Relaxed crystal structures

PtO2 (P-3m1), relaxed in r2SCAN:
{"group": "P-3m1", "cell": {"a": 3.124, "c": 4.263}, "sites": [["Pt", "1a", 0, 0, 0], ["O", "2d", "1/3", "2/3", 0.2188]]}

Cu2SeO4 (I-42d), no spin, relaxed in r2SCAN:
{"group": "I-42d", "cell": {"a": 5.626, "c": 17.897}, "sites": [["Se", "4a", 0, 0, 0], ["Cu", "8d", 0.2395, 0.25, 0.125], ["O", "16e", 0.2442, 0.024, 0.0519]]}

CuRe2O8 (C2/m), relaxed in r2SCAN:
{"group": "C2/m", "cell": {"a": 10.199, "b": 5.55, "c": 6.13, "beta": 86.52}, "sites": [["Cu", "2a", 0, 0, 0], ["Re", "4i", 0.3482, 0, 0.2774], ["O", "4i", 0.2058, 0, 0.1429], ["O", "8j", 0.941, 0.2446, 0.2069], ["O", "4i", 0.3139, 0, 0.5539]]}

Cu4Re3O13 (P-42m), relaxed in r2SCAN:
{"group": "P-42m", "cell": {"a": 8.145, "c": 8.546}, "sites": [["O", "1a", 0, 0, 0], ["Cu", "4n", 0.1245, 0.1245, 0.1464], ["Re", "1c", 0, 0, 0.5], ["Re", "2e", 0.5, 0, 0], ["O", "4n", 0.1217, 0.1217, 0.3792], ["O", "8o", 0.3733, 0.1204, 0.1165]]}

CuReO4 (F-43m), no spin, relaxed in r2SCAN:
{"group": "F-43m", "cell": {"a": 8.516}, "sites": [["Cu", "4a", 0, 0, 0], ["Re", "4c", 0.25, 0.25, 0.25], ["O", "16e", 0.1321, 0.1321, 0.1321]]}

CuReO4 (Cc), relaxed in r2SCAN:
{"group": "Cc", "cell": {"a": 9.79, "b": 5.228, "c": 8.587, "beta": 112.39}, "sites": [["Cu", "4a", 0, 0.0365, 0], ["Re", "4a", 0.1159, 0.4422, 0.7717], ["O", "4a", 0.0704, 0.2387, 0.2174], ["O", "4a", 0.1095, 0.2772, 0.5916], ["O", "4a", 0.2929, 0.4158, 0.9257], ["O", "4a", 0.4864, 0.1996, 0.3392]]}
